Relaxed structures from a DFT study of an adlayer of atomic Si on Si-terminated IrSi(011) (axes b < a < c)

They can include metastable forms and reference structures, such as a clean host or a free molecule. Learned potentials proposed many of the starting structures, and made any amorphous part.

A slab (Ir48Si80), relaxed in rev-vdW-DF2 with the first 48 atoms held:
128
Lattice="13.176 0 0 -5.5698 11.9409 0 0 0 22.5" pbc="T T F"
Si 6.923 2.416 6
Si -0.296 2.818 6
Si 2.237 5.401 6
Si 8.194 5.803 6
Si -2.449 8.386 6
Si 3.507 8.788 6
Si 6.04 11.371 6
Si -1.179 11.774 6
Ir 0.398 0.6 6.788
Ir 4.62 2.107 6.788
Ir 8.888 3.585 6.788
Ir -0.066 5.092 6.788
Ir 4.201 6.571 6.788
Ir 8.423 8.078 6.788
Ir -0.485 9.556 6.788
Ir 3.737 11.063 6.788
Ir 6.696 0.194 7.05
Ir 10.963 1.672 7.05
Ir 2.009 3.179 7.05
Ir 6.277 4.657 7.05
Ir -2.677 6.164 7.05
Ir 1.59 7.643 7.05
Ir 5.812 9.15 7.05
Ir -3.096 10.628 7.05
Si 2.703 0.961 7.837
Si 8.66 1.364 7.837
Si 11.193 3.947 7.837
Si 3.973 4.349 7.837
Si 6.506 6.932 7.837
Si -0.713 7.334 7.837
Si 1.82 9.917 7.837
Si 7.777 10.319 7.837
Si 12.434 0.724 8.916
Si 5.215 1.126 8.916
Si 7.747 3.709 8.916
Si 0.528 4.111 8.916
Si 3.061 6.694 8.916
Si 9.018 7.096 8.916
Si -1.625 9.68 8.916
Si 4.331 10.082 8.916
Ir 10.131 0.415 9.704
Ir 1.222 1.894 9.704
Ir 5.444 3.401 9.704
Ir 9.712 4.879 9.704
Ir 0.758 6.386 9.704
Ir 5.025 7.864 9.704
Ir -3.929 9.371 9.704
Ir 0.339 10.849 9.704
Ir 7.553 1.541 10.03
Ir -1.355 3.018 10.029
Ir 2.838 4.458 9.986
Ir 7.085 5.95 9.986
Ir -1.821 7.511 10.03
Ir 2.449 8.988 10.03
Ir 6.642 10.429 9.986
Ir -2.288 11.92 9.986
Si 3.525 2.269 10.791
Si 9.537 2.662 10.792
Si -1.178 5.29 10.792
Si 4.811 5.646 10.79
Si 7.328 8.24 10.792
Si 0.164 8.632 10.792
Si 2.625 11.261 10.792
Si -4.562 11.616 10.79
Si 0.347 2.252 11.847
Si 6.137 2.76 11.848
Si 8.612 5.074 11.771
Si 1.4 5.473 11.772
Si 4.151 8.222 11.847
Si -3.236 8.73 11.848
Si -0.761 11.044 11.771
Si 5.203 11.443 11.772
Ir 6.7 0.241 12.72
Ir 11.003 1.697 12.721
Ir -2.673 6.212 12.722
Ir 1.631 7.667 12.722
Ir 0.11 0.136 12.982
Ir 4.321 1.651 12.985
Ir 8.336 2.789 12.958
Ir 2.233 3.56 12.966
Ir -0.555 4.257 12.957
Ir 6.527 5.023 12.966
Ir 3.913 6.106 12.982
Ir 8.124 7.622 12.986
Ir -1.036 8.76 12.957
Ir 6.036 9.53 12.967
Ir 3.248 10.228 12.957
Ir -2.847 10.993 12.966
Si 9.062 0.611 13.72
Si 10.341 3.993 13.721
Si -0.311 6.582 13.72
Si 0.968 9.964 13.72
Si 2.025 1.25 13.828
Si 4.521 3.857 13.828
Si 5.827 7.221 13.828
Si 8.324 9.829 13.828
Si 2.075 5.625 14.462
Si 8.466 5.748 14.459
Si 5.879 11.595 14.463
Si -0.908 11.72 14.461
Si 6.54 1.72 14.598
Si -0.763 2.176 14.598
Si -2.834 7.69 14.6
Si 3.037 8.148 14.601
Si 1.898 3.158 15.472
Si 8.422 3.354 15.459
Si 6.301 4.55 15.473
Si -0.082 4.577 15.457
Si 5.702 9.129 15.473
Si -0.951 9.323 15.458
Si -3.071 10.52 15.472
Si 3.721 10.547 15.457
Si 8.977 0.965 16.171
Si 10.695 4.066 16.172
Si -0.397 6.936 16.172
Si 1.322 10.036 16.17
Si 2.084 0.874 16.337
Si 4.153 3.752 16.337
Si 5.886 6.844 16.337
Si 7.957 9.721 16.337
Si 12.916 0.18 16.431
Si 4.518 1.334 16.425
Si 3.541 6.152 16.428
Si 8.322 7.303 16.424
Si 6.709 0.425 16.783
Si 11.165 1.783 16.78
Si -2.663 6.394 16.786
Si 1.79 7.754 16.785
